Relaxed point defects in HgCd3In8Se16 (P-4m2)

Each is one defect in a periodic cell, named by the atoms that it adds and removes. Nearby atoms may have rearranged, and its site needn't be the most stable one. Unless it was free, the lattice is the bulk crystal's, which may come from another functional.

One In vacancy (Cd9Hg3In23Se48, net moment 1 μB), relaxed in r2SCAN+rVV10:
83
Lattice="8.0551 8.0551 0 -8.0551 0 -11.3878 8.0551 16.1102 22.7756" pbc="T T T"
Se -1.929 4.044 -7.192
In -0.07 6.074 -7.187
Se 1.891 8.05 -7.137
Cd -4.199 4.151 -5.755
Se 0.001 6.243 -4.464
Se 0.026 9.975 -4.479
In 2.058 8.105 -4.423
Se -3.984 1.924 -4.332
In -1.977 8.115 -4.294
Se -4.009 6.249 -4.155
Cd -0.124 4.105 -2.958
Se 2.157 8.217 -1.718
Se 5.915 8.133 -1.616
In 4.011 10.143 -1.616
In 4.015 6.225 -1.481
Se -2.075 8.072 -1.514
In -3.965 6.102 -1.399
Se -2.174 4.044 -1.315
Se 2.176 12.151 -1.334
Se 1.889 4.419 -1.214
Hg 0.136 7.83 0.079
Hg 7.817 8.116 0.268
Se 1.057 5.43 0.751
Se 3.954 6.025 1.248
Se 3.882 10.077 1.236
Se 4.138 13.879 1.338
Se 0.073 2.313 1.437
In 5.887 11.746 1.433
In 2.011 12.036 1.395
Se -0.017 10.109 1.509
Cd 4.029 8.031 2.924
Cd 4.065 16.031 2.889
Se 1.854 4.174 3.975
In 8.187 10.139 4.138
Se 6.211 12.129 4.116
Se 1.895 12.033 4.154
Se 6.211 8.152 4.341
In -0.003 10.027 4.263
Se 1.84 8.021 4.415
Se 6.242 16.022 4.415
In 8.112 13.977 4.706
Cd 4.059 12.131 5.682
Se 0.014 14.233 7.037
Se 8.046 18.008 7.044
In 2.048 8.123 7.16
Se 4.059 9.979 7.239
In 2.017 16.131 7.189
In 6.003 16.194 7.171
Se 4.036 14.267 7.252
Se 8.044 14.295 7.29
Se 3.975 18.049 7.367
Cd 8.043 11.964 8.604
Cd 7.94 20.15 8.631
Se 5.935 16.041 9.922
Se 2.091 16.141 9.933
Se 10.265 16.145 9.904
In 4.078 10.074 10.005
In 3.94 14.11 10.003
Se 2.124 12.06 10.077
Se 5.874 12.094 10.101
Se 5.729 20.159 10.095
In 4.109 17.949 10.205
Hg 8.132 16.1 11.493
Se 4.014 13.915 12.731
Se 3.999 10.162 12.754
In 6.009 12.013 12.835
Se 3.775 18.38 12.775
In 10.043 20.107 12.81
Se 8.07 13.876 12.939
Se 7.979 18.3 12.925
In 5.818 20.085 12.88
Se 7.939 21.926 12.877
Cd 4.118 16.182 14.108
Se 9.895 20.158 15.545
Se 6.207 12.049 15.567
In 8.124 14.07 15.686
Se 6.234 16.078 15.71
In 8.051 18.137 15.657
Se 9.954 16.116 15.798
Cd 12.07 20.094 17.06
In 6.053 16.104 18.426
Se 8.062 18.002 18.394
Se 12.084 22.3 18.542
